Relaxed surfaces of Ni5TiTe2 (I4/mmm)

Miller indices refer to the conventional cell with roughly a = 3.7 Å, c = 20.3 Å. A slab's termination, or an adsorbate's site, needn't be the most stable one. Unless it was free, the lattice is the bulk crystal's, which may come from another functional.

A (001) slab (10 Ni, 4 Te and 2 Ti atoms), relaxed in r2SCAN:
16
Lattice="3.6658 0 0 0 3.6658 0 0 0 31.4562" pbc="T T F"
Te 0 0 7.357
Ni 1.833 0 9.063
Ni 0 1.833 9.063
Ni 0 0 10.775
Ti 1.833 1.833 10.774
Ni 1.833 0 12.485
Ni 0 1.833 12.485
Te 0 0 14.19
Te 1.833 1.833 17.267
Ni 1.833 0 18.971
Ni 0 1.833 18.971
Ti 0 0 20.682
Ni 1.833 1.833 20.681
Ni 1.833 0 22.394
Ni 0 1.833 22.394
Te 1.833 1.833 24.099
